Relaxed structures: Fm-3m Ag(110) on Pnma SnS(100)

3 cells of Ag(110) on 2 of SnS(100), with [001] along [010]; the film is strained by +2.2% and −2.9% in the plane and +1.1% along its normal. The learned potential PET-MAD placed the film on the substrate, for up to three pairs of terminations. DFT then relaxed up to 6 Å on each side of the interface, with the rest of the substrate held and the rest of the film rigid, and the same atoms of each slab alone.

The interface (Ag24S16Sn16), relaxed in r2SCAN+rVV10:
56
Lattice="3.9622 0 0 0 8.8518 0 0 0 46.08" pbc="T T F"
Sn 2.967 3.968 7.041
Sn 2.967 8.394 7.041
S 0.986 2.235 7.404
S 0.986 6.661 7.404
S 2.965 0.009 9.605
S 2.965 4.435 9.605
Sn 0.98 1.739 9.953
Sn 0.98 6.165 9.953
Sn 2.972 2.769 12.652
Sn 2.972 7.195 12.652
S 0.991 0.069 12.998
S 0.991 4.495 12.998
S 2.972 2.282 15.242
S 2.972 6.708 15.242
Sn 0.991 0.557 15.588
Sn 0.991 4.982 15.588
Sn 2.972 3.869 18.233
Sn 2.972 8.295 18.233
S 0.991 2.144 18.58
S 0.991 6.569 18.58
S 2.972 4.356 20.824
S 2.972 8.782 20.824
Sn 0.991 1.656 21.17
Sn 0.991 6.082 21.17
Sn 2.963 2.815 23.767
Sn 2.959 7.221 23.765
S 0.977 0.086 24.145
S 0.981 4.52 24.147
S 2.951 2.293 26.401
S 2.952 6.74 26.397
Sn 0.953 0.505 26.751
Sn 0.953 4.959 26.79
Ag 2.798 3.326 28.952
Ag 2.789 0.386 29.126
Ag 2.803 6.322 29.065
Ag 0.811 1.882 30.43
Ag 0.82 4.802 30.375
Ag 0.814 7.765 30.466
Ag 2.796 0.396 31.935
Ag 2.796 3.346 31.852
Ag 2.796 6.279 31.891
Ag 0.814 4.808 33.338
Ag 0.815 1.882 33.356
Ag 0.814 7.756 33.366
Ag 2.796 0.389 34.823
Ag 2.796 3.34 34.823
Ag 2.796 6.291 34.823
Ag 0.813 1.867 36.266
Ag 0.813 4.818 36.266
Ag 0.813 7.769 36.266
Ag 2.793 0.389 37.766
Ag 2.793 3.339 37.766
Ag 2.793 6.29 37.766
Ag 0.809 1.863 39.116
Ag 0.809 4.814 39.116
Ag 0.809 7.765 39.116

The strained slab of Fm-3m Ag(110) alone (Ag24), relaxed in r2SCAN+rVV10:
24
Lattice="3.9622 0 0 0 8.8518 0 0 0 24" pbc="T T F"
Ag 2.777 0.392 6.988
Ag 2.777 3.343 6.988
Ag 2.777 6.294 6.988
Ag 0.796 1.868 8.33
Ag 0.796 4.818 8.33
Ag 0.796 7.769 8.33
Ag 2.777 0.392 9.818
Ag 2.777 3.343 9.818
Ag 2.777 6.293 9.818
Ag 0.797 1.867 11.259
Ag 0.797 4.817 11.259
Ag 0.797 7.768 11.259
Ag 2.778 0.391 12.733
Ag 2.778 3.341 12.733
Ag 2.778 6.292 12.733
Ag 0.795 1.869 14.176
Ag 0.795 4.819 14.176
Ag 0.795 7.77 14.176
Ag 2.776 0.39 15.676
Ag 2.776 3.341 15.676
Ag 2.776 6.291 15.676
Ag 0.792 1.865 17.026
Ag 0.792 4.815 17.026
Ag 0.792 7.766 17.026
